Relaxed surfaces of VPO5 (Pnma)

Miller indices refer to the conventional cell with roughly a = 7.8 Å, b = 6.1 Å, c = 7.0 Å. A slab's termination, or an adsorbate's site, needn't be the most stable one. Unless it was free, the lattice is the bulk crystal's, which may come from another functional.

A (001) slab (40 O, 8 P and 8 V atoms), relaxed in r2SCAN:
56
Lattice="6.1514 0 0 0 7.6546 0 0 0 28.6609" pbc="T T F"
O 3.327 2.978 7.324
O 5.9 2.978 7.324
V 1.538 2.714 7.928
O 1.538 1.158 7.963
P 4.614 2.993 8.185
O 1.538 5.014 8.36
O 4.614 4.267 9.014
O 4.614 1.738 9.089
O 1.538 3.014 9.677
P 1.538 4.639 9.802
O 4.614 6.767 10.061
V 4.614 5.292 10.601
O 0.32 4.982 10.66
O 2.756 4.982 10.66
O 0.297 0.92 10.838
O 2.778 0.92 10.838
V 4.614 1.34 10.917
O 4.614 2.815 11.454
P 1.538 0.905 11.734
O 4.614 5.564 12.415
O 4.614 0.428 12.616
O 1.538 2.158 12.643
O 1.538 7.281 12.566
P 4.614 6.771 13.393
O 1.538 4.849 13.651
V 1.538 6.32 14.202
O 3.387 6.683 14.3
O 5.84 6.683 14.3
O 3.387 2.856 14.361
O 5.84 2.856 14.361
V 1.538 2.493 14.459
O 1.538 1.022 15.01
P 4.614 2.943 15.268
O 4.614 4.256 16.045
O 1.538 5.985 16.018
O 1.538 3.454 16.095
O 4.614 1.737 16.246
P 1.538 4.733 16.927
O 4.614 6.642 17.207
V 4.614 5.167 17.744
O 0.297 4.747 17.822
O 2.778 4.747 17.822
O 0.32 1.154 18.001
O 2.756 1.154 18.001
V 4.614 1.465 18.059
O 4.614 2.94 18.599
P 1.538 0.812 18.859
O 1.538 6.841 18.984
O 4.614 0.44 19.647
O 4.614 5.566 19.572
O 1.538 1.187 20.301
P 4.614 6.82 20.476
O 1.538 4.985 20.698
V 1.538 6.541 20.733
O 3.327 6.805 21.337
O 5.9 6.805 21.337
